Relaxed structures: R-3m CdCl2(0001) on I41/amd TiO2(101)

6 cells of CdCl2(0001) on 4 of TiO2(101), with [1-210] along [010]; the film is strained by +2.6% and −1.4% in the plane and −0.4% along its normal. The learned potential PET-MAD placed the film on the substrate, for up to three pairs of terminations. DFT then relaxed up to 6 Å on each side of the interface, with the rest of the substrate held and the rest of the film rigid, and the same atoms of each slab alone.

The interface (24 Cd, 48 Cl, 96 O and 48 Ti atoms), relaxed in r2SCAN+rVV10:
216
Lattice="3.7853 0 0 0 20.4832 0 0 0 56" pbc="T T F"
O 3.781 0.949 6.676
O 1.888 6.07 6.676
O 3.781 11.191 6.676
O 1.888 16.312 6.676
O 1.89 3.062 7.309
O 3.783 8.183 7.309
O 1.89 13.304 7.309
O 3.783 18.425 7.309
Ti 3.782 2.561 7.53
Ti 1.889 7.681 7.53
Ti 3.782 12.802 7.53
Ti 1.889 17.923 7.53
O 3.782 4.516 8.08
Ti 1.884 4.893 8.098
O 1.89 9.637 8.08
Ti 3.777 10.013 8.098
O 3.782 14.757 8.08
Ti 1.884 15.134 8.098
O 1.89 19.878 8.08
Ti 3.777 20.255 8.098
O 3.784 1.625 9.039
O 1.891 6.746 9.039
O 3.784 11.867 9.039
O 1.891 16.988 9.039
O 1.891 4.502 10.137
O 3.784 9.622 10.137
O 1.891 14.743 10.137
O 3.784 19.864 10.137
Ti 0.004 1.138 10.934
Ti 1.897 6.258 10.934
Ti 0.004 11.379 10.934
Ti 1.897 16.5 10.934
O 1.893 1.54 11.06
O 0 6.661 11.06
O 1.893 11.782 11.06
O 0 16.902 11.06
O 0 3.019 11.616
O 1.893 8.14 11.616
O 0 13.26 11.616
O 1.893 18.381 11.616
Ti 1.893 3.386 11.762
Ti 0 8.506 11.762
Ti 1.893 13.627 11.762
Ti 0 18.748 11.762
O 0 0.109 12.495
O 1.893 5.229 12.495
O 0 10.35 12.495
O 1.893 15.471 12.495
O 1.893 3.053 13.666
O 0 8.174 13.666
O 1.893 13.295 13.666
O 0 18.415 13.666
Ti 1.893 4.897 14.4
Ti 0 10.018 14.4
Ti 1.893 15.138 14.4
Ti 0 20.259 14.4
O 1.893 0.143 14.546
O 0 5.264 14.546
O 1.893 10.385 14.546
O 0 15.505 14.546
O 0 1.62 15.133
O 1.893 6.74 15.133
O 0 11.861 15.133
O 1.893 16.982 15.133
Ti 1.893 1.986 15.279
Ti 0 7.107 15.279
Ti 1.893 12.228 15.279
Ti 0 17.349 15.279
O 1.893 3.83 16.012
O 0 8.951 16.012
O 1.893 14.072 16.012
O 0 19.193 16.012
O 1.893 1.654 17.183
O 0 6.775 17.183
O 1.893 11.896 17.183
O 0 17.016 17.183
Ti 1.893 3.498 17.917
Ti 0 8.619 17.917
Ti 1.893 13.739 17.917
Ti 0 18.86 17.917
O 0 3.865 18.063
O 1.893 8.985 18.063
O 0 14.106 18.063
O 1.893 19.227 18.063
O 0 0.221 18.65
O 1.893 5.341 18.65
O 0 10.462 18.65
O 1.893 15.583 18.65
Ti 1.893 0.588 18.796
Ti 0 5.708 18.796
Ti 1.893 10.829 18.796
Ti 0 15.95 18.796
O 1.893 2.431 19.529
O 0 7.552 19.529
O 1.893 12.673 19.529
O 0 17.794 19.529
O 1.893 0.255 20.701
O 0 5.376 20.701
O 1.893 10.497 20.701
O 0 15.617 20.701
Ti 1.893 2.099 21.434
Ti 0 7.219 21.434
Ti 1.893 12.34 21.434
Ti 0 17.461 21.434
O 0 2.458 21.55
O 1.892 7.586 21.563
O 0 12.687 21.571
O 1.893 17.822 21.565
O 1.892 3.94 22.13
O 1.893 14.174 22.146
O 0 19.303 22.147
Ti 0 4.328 22.246
O 3.785 9.057 22.162
Ti 1.892 9.452 22.274
Ti 0 14.585 22.284
Ti 1.893 19.71 22.269
O 3.785 6.11 23.035
O 1.893 0.997 23.057
O 1.892 11.229 23.063
O 0 16.349 23.056
O 3.784 3.873 24.136
O 1.892 9.017 24.199
O 0 14.112 24.177
O 1.893 19.248 24.168
Ti 3.784 5.775 25.029
Ti 1.897 10.91 25.016
Ti 1.892 0.631 25.097
O 0 1.018 25.126
O 1.891 6.168 25.069
O 3.784 11.227 25.092
Ti 0 15.987 25.074
O 1.893 16.364 25.119
Ti 3.785 2.979 25.674
Ti 1.891 8.063 25.726
Ti 3.785 13.206 25.742
Ti 1.893 18.321 25.688
O 3.783 7.605 25.803
O 1.892 12.698 25.8
O 1.892 2.472 25.879
O 0 17.818 25.852
O 0 4.619 26.461
O 3.785 14.83 26.522
O 1.893 19.937 26.522
O 1.892 9.738 26.583
Cl 3.781 12.032 28.246
Cl 1.882 7.134 28.266
Cd 1.886 10.232 28.742
Cl 1.884 15.025 29.079
Cl 3.769 18.264 29.152
Cl 1.873 1.159 29.269
Cl 3.765 4.167 29.301
Cd 3.772 6.681 30.022
Cl 3.777 9.302 30.319
Cd 3.777 13.759 30.446
Cd 1.878 17.105 30.619
Cd 3.766 20.464 30.598
Cd 1.872 3.368 30.875
Cl 1.885 12.32 31.378
Cl 1.876 5.973 31.715
Cl 3.772 15.924 32.012
Cl 1.874 19.33 32.04
Cl 3.764 2.192 32.207
Cl 3.761 0.049 34.888
Cl 1.869 3.463 34.888
Cl 3.761 6.876 34.888
Cl 1.869 10.29 34.888
Cl 3.761 13.704 34.888
Cl 1.869 17.118 34.888
Cd 3.76 2.318 36.317
Cd 1.868 5.732 36.317
Cd 3.76 9.146 36.317
Cd 1.868 12.56 36.317
Cd 3.76 15.974 36.317
Cd 1.868 19.388 36.317
Cl 1.868 1.174 37.745
Cl 3.761 4.588 37.745
Cl 1.868 8.002 37.745
Cl 3.761 11.416 37.745
Cl 1.868 14.829 37.745
Cl 3.761 18.243 37.745
Cl 3.761 2.325 40.658
Cl 1.869 5.738 40.658
Cl 3.761 9.152 40.658
Cl 1.869 12.566 40.658
Cl 3.761 15.98 40.658
Cl 1.869 19.394 40.658
Cd 1.868 1.181 42.087
Cd 3.76 4.594 42.087
Cd 1.868 8.008 42.087
Cd 3.76 11.422 42.087
Cd 1.868 14.836 42.087
Cd 3.76 18.25 42.087
Cl 3.761 0.036 43.516
Cl 1.868 3.45 43.516
Cl 3.761 6.864 43.516
Cl 1.868 10.277 43.516
Cl 3.761 13.691 43.516
Cl 1.868 17.105 43.516
Cl 1.864 1.244 46.468
Cl 3.756 4.658 46.468
Cl 1.864 8.072 46.468
Cl 3.756 11.485 46.468
Cl 1.864 14.899 46.468
Cl 3.756 18.313 46.468
Cd 3.755 0.102 47.893
Cd 1.863 3.516 47.893
Cd 3.755 6.929 47.893
Cd 1.863 10.343 47.893
Cd 3.755 13.757 47.893
Cd 1.863 17.171 47.893
Cl 3.754 2.374 49.324
Cl 1.861 5.788 49.324
Cl 3.754 9.202 49.324
Cl 1.861 12.615 49.324
Cl 3.754 16.029 49.324
Cl 1.861 19.443 49.324

The strained slab of R-3m CdCl2(0001) alone (24 Cd and 48 Cl atoms), relaxed in r2SCAN+rVV10:
72
Lattice="3.7853 0 0 0 20.4832 0 0 0 33.6" pbc="T T F"
Cl 1.855 1.123 6.677
Cl 3.748 4.537 6.677
Cl 1.855 7.95 6.677
Cl 3.748 11.364 6.677
Cl 1.855 14.778 6.677
Cl 3.748 18.192 6.677
Cd 1.856 3.397 8.109
Cd 3.748 6.811 8.109
Cd 1.856 10.225 8.109
Cd 3.748 13.639 8.109
Cd 1.856 17.052 8.109
Cd 3.748 20.466 8.109
Cl 3.748 2.254 9.533
Cl 1.856 5.668 9.533
Cl 3.748 9.081 9.533
Cl 1.856 12.495 9.533
Cl 3.748 15.909 9.533
Cl 1.856 19.323 9.533
Cl 3.75 0.05 12.487
Cl 1.858 3.463 12.487
Cl 3.75 6.877 12.487
Cl 1.858 10.291 12.487
Cl 3.75 13.705 12.487
Cl 1.858 17.119 12.487
Cd 3.749 2.319 13.916
Cd 1.857 5.733 13.916
Cd 3.749 9.147 13.916
Cd 1.857 12.561 13.916
Cd 3.749 15.975 13.916
Cd 1.857 19.389 13.916
Cl 1.857 1.175 15.345
Cl 3.75 4.589 15.345
Cl 1.857 8.002 15.345
Cl 3.75 11.416 15.345
Cl 1.857 14.83 15.345
Cl 3.75 18.244 15.345
Cl 3.75 2.325 18.257
Cl 1.858 5.739 18.257
Cl 3.75 9.153 18.257
Cl 1.858 12.567 18.257
Cl 3.75 15.981 18.257
Cl 1.858 19.395 18.257
Cd 1.857 1.181 19.686
Cd 3.749 4.595 19.686
Cd 1.857 8.009 19.686
Cd 3.749 11.423 19.686
Cd 1.857 14.837 19.686
Cd 3.749 18.251 19.686
Cl 3.75 0.037 21.115
Cl 1.857 3.451 21.115
Cl 3.75 6.865 21.115
Cl 1.857 10.278 21.115
Cl 3.75 13.692 21.115
Cl 1.857 17.106 21.115
Cl 1.853 1.245 24.067
Cl 3.745 4.659 24.067
Cl 1.853 8.072 24.067
Cl 3.745 11.486 24.067
Cl 1.853 14.9 24.067
Cl 3.745 18.314 24.067
Cd 3.744 0.103 25.492
Cd 1.852 3.517 25.492
Cd 3.744 6.93 25.492
Cd 1.852 10.344 25.492
Cd 3.744 13.758 25.492
Cd 1.852 17.172 25.492
Cl 3.743 2.375 26.923
Cl 1.85 5.788 26.923
Cl 3.743 9.202 26.923
Cl 1.85 12.616 26.923
Cl 3.743 16.03 26.923
Cl 1.85 19.444 26.923
